Crystal record: Sc2CuGe3 (P-6m2)

This crystal was built from Sc2CuGa3 (P3m1; itself a constructed crystal) by replacing Ga by Ge.

Method
Structure relaxed by r2SCAN in a DFT program. Relaxed separately: the hybrid HSE06 and PBEsol.

Computing times, on virtual CPUs of a shared AMD EPYC server
Method | k-points | One run
r2SCAN | 10×10×6 | 42 s on 1 CPU
PBEsol | 10×10×6 | 29 s on 1 CPU
r2SCAN+D3(BJ)-ATM | 10×10×6 | 32 s on 1 CPU
HSE06 | 8×8×5 | 69 s on 4 CPUs
One run is the wall time to compute the 6-atom cell from scratch, at fixed geometry with those k-points, plus any analysis of its bands, orbitals and charges, which differs between methods.

A machine-learned potential finds that this structure, once disturbed, distorts and gains at least 25 meV per atom. r2SCAN: This metal's shear constants change too much with the k-mesh or smearing to give. HSE06 tends to make a metal's bands too wide and its moments too large, so a GGA is often nearer to measurement. The density of states is a broadened average over interpolated bands, and can be 20% or more from the value at the Fermi level itself.

Structure
The crystal is hexagonal (P-6m2). Its primitive cell in JSON:
{"lattice_angstrom": [[4.2598, 0.0, 0.0], [-2.1299, 3.6891, 0.0], [0.0, 0.0, 6.5886]], "species": ["Sc", "Sc", "Cu", "Ge", "Ge", "Ge"], "fractional": [[0.0, 0.0, 0.9848], [0.0, 0.0, 0.4809], [0.3333, 0.6667, 0.2328], [0.3333, 0.6667, 0.7328], [0.6667, 0.3333, 0.2328], [0.6667, 0.3333, 0.7328]]}

Stability
At 0 K, PBEsol finds no imaginary vibration at the zone centre, though the machine-learned potential PET-OMAD-S finds it unstable, with imaginary vibration at the zone centre (down to 52i cm⁻¹).

Properties
Formation energy (eV/atom): r2SCAN gives −0.475, HSE06 gives −0.481, PBEsol gives −0.524
Volume per atom (Å³): r2SCAN gives 17.26, HSE06 gives 17.30, PBEsol gives 16.80
Bulk modulus (GPa): r2SCAN gives 90, HSE06 gives 92, PBEsol gives 95
Density of states at E_F (states/eV per atom): r2SCAN gives 0.40, HSE06 gives 0.38, PBEsol gives 0.43

It has no band gap in r2SCAN, and the states at the Fermi level are mainly Sc d and Ge p. It has none in HSE06 either.